Relaxed surfaces of ZnSnIn2N4 (I-42m)

Miller indices refer to the conventional cell with roughly a = 4.9 Å, c = 9.7 Å. A slab's termination, or an adsorbate's site, needn't be the most stable one. Unless it was free, the lattice is the bulk crystal's, which may come from another functional.

A (110) slab (6 In, 12 N, 3 Sn and 3 Zn atoms), relaxed in r2SCAN+rVV10 with the first 8 atoms held:
24
Lattice="5.9702 0 0 -2.0139 5.6203 0 0 0 22.9384" pbc="T T F"
Sn 0 0 10.607
N 0.053 2.073 10.607
Zn 1.978 2.81 10.607
N 2.023 4.871 10.607
In 2.985 0 12.325
N 2.919 2.148 12.318
In -1.007 2.81 12.325
N -1.074 4.958 12.332
N 0.054 2.026 7.123
N 2.067 4.886 7.123
Zn 5.777 0.136 7.422
Sn 1.819 2.922 7.356
In -1.002 2.814 8.836
In 0.969 5.615 8.836
N 2.953 2.124 8.886
N -1.059 4.948 8.886
N 0.043 2.049 14.078
Sn 1.965 2.82 14.051
N 2.041 4.889 14.078
Zn -2.013 5.619 14.111
In 2.789 0.079 15.618
In 4.823 2.968 15.618
N 2.932 2.139 15.737
N -1.127 4.996 15.837

A (102) slab (12 In, 24 N, 6 Sn and 6 Zn atoms), relaxed in r2SCAN+rVV10:
48
Lattice="4.86 0 0 0 13.7772 0 0 0 23.0571" pbc="T T F"
N 1.307 10.245 7.128
N 1.166 0.032 7.187
N 1.326 3.389 7.194
N 1.208 6.953 7.235
In 2.241 12.033 7.329
Sn 2.277 1.646 7.446
In 2.289 5.224 7.404
Zn 2.202 8.605 7.472
In 0.022 10.328 8.819
N 3.727 1.654 8.91
In 0.022 3.457 8.945
Sn 0.028 6.909 8.912
N 3.663 8.565 8.889
Zn 0.024 13.748 8.925
N 3.693 5.211 9
N 3.69 12.125 8.951
N 1.243 6.839 10.624
Sn 2.476 12.033 10.649
N 1.281 13.74 10.592
In 2.481 1.741 10.721
N 1.257 3.5 10.719
Zn 2.457 5.192 10.712
In 2.447 8.625 10.677
N 1.214 10.395 10.693
In 0.051 0.004 12.336
Zn 0.027 10.331 12.345
N 3.687 12.022 12.338
Sn 0.046 3.49 12.408
N 3.644 5.128 12.364
In 0.017 6.897 12.381
N 3.673 8.683 12.433
N 3.711 1.782 12.465
N 1.297 0.091 14.147
Zn 2.454 1.775 14.132
N 1.26 3.398 14.106
Sn 2.458 8.613 14.145
N 1.263 10.311 14.058
In 2.452 12.066 14.112
In 2.452 5.194 14.238
N 1.233 6.957 14.168
Sn 4.707 0.1 15.612
Zn 4.632 6.918 15.585
In 4.672 3.49 15.728
In 4.719 10.298 15.653
N 3.638 8.57 15.823
N 3.596 1.714 15.87
N 3.737 5.278 15.929
N 3.756 12.133 15.863

A (112) slab (8 In, 16 N, 4 Sn and 4 Zn atoms), relaxed in r2SCAN+rVV10 with the first 12 atoms held:
32
Lattice="5.9702 0 0 0 6.8731 0 0 0 25.592" pbc="T T F"
Zn 0 0 10.729
In 2.985 1.718 10.729
Sn 0 3.437 10.729
In 2.985 5.155 10.729
N 5.926 0 12.79
N 5.917 3.437 12.802
N 3.052 1.725 12.877
N 3.052 5.148 12.877
Sn 3.992 0 13.539
In 1.007 1.718 13.539
Zn 3.992 3.437 13.539
In 1.007 5.155 13.539
N 4.002 0 7.25
N 1.204 1.747 7.266
N 1.204 5.126 7.266
Sn 2.075 0 7.883
In 5.216 1.55 7.892
In 5.216 5.323 7.892
Zn 1.691 3.437 8.002
N 1.926 0 10.022
N 5.018 1.742 10.036
N 1.941 3.437 10.037
N 5.018 5.131 10.036
N 1.042 1.621 15.637
N 1.042 5.252 15.637
N 3.697 3.437 15.659
N 4.032 0 15.754
Zn 2.066 0 15.934
In 5 1.854 16.449
Sn 1.74 3.437 16.414
In 5 5.019 16.449
N 0.014 3.437 17.639

A (111) slab (14 In, 28 N, 7 Sn and 7 Zn atoms), relaxed in r2SCAN+rVV10 with the first 20 atoms held:
56
Lattice="6.8731 0 0 -3.4366 10.351 0 0 0 25.2571" pbc="T T F"
Zn 0 9.21 10.793
Sn 3.437 9.21 10.793
N 0 5.117 11.182
N 3.437 5.122 11.169
In -1.718 6.337 11.604
In 1.718 6.337 11.604
N 1.711 2.379 12.032
N 5.162 2.379 12.032
Zn 0 3.464 12.414
Sn 3.437 3.464 12.414
N 0 9.727 12.789
N 3.437 9.722 12.803
In 1.718 0.591 13.225
In 5.155 0.591 13.225
N -1.725 6.984 13.653
N 1.725 6.984 13.653
Sn 0 8.069 14.035
Zn 3.437 8.069 14.035
N 0 3.981 14.41
N 3.437 3.976 14.423
N -1.754 9.395 7.206
N 1.754 9.395 7.206
Sn 0 10.155 7.728
Zn 3.437 10.097 7.759
N 0 6.351 8.031
N 3.437 6.369 8.299
In -1.708 7.497 8.252
In 1.708 7.497 8.252
N 1.752 3.606 8.881
N 5.121 3.606 8.881
Sn 0 4.632 9.09
Zn 3.437 4.608 9.073
N 0 0.556 9.613
N 3.437 0.573 9.645
In 1.708 1.809 9.916
In 5.165 1.809 9.916
N -1.7 8.154 10.444
N 1.7 8.154 10.444
In 1.742 5.207 14.849
In 5.131 5.207 14.849
N 1.737 1.222 15.328
N 5.136 1.222 15.328
Sn 0 2.327 15.644
Zn 3.437 2.336 15.691
N 0 8.556 16.148
N 3.437 8.525 16.16
In -1.746 9.739 16.321
In 1.746 9.739 16.321
N -1.745 5.835 16.981
N 1.745 5.835 16.981
Zn 0 6.701 16.978
N 3.437 2.683 17.704
N 0 2.803 17.651
Sn 3.437 6.981 17.732
In 1.775 3.867 17.847
In 5.098 3.867 17.847
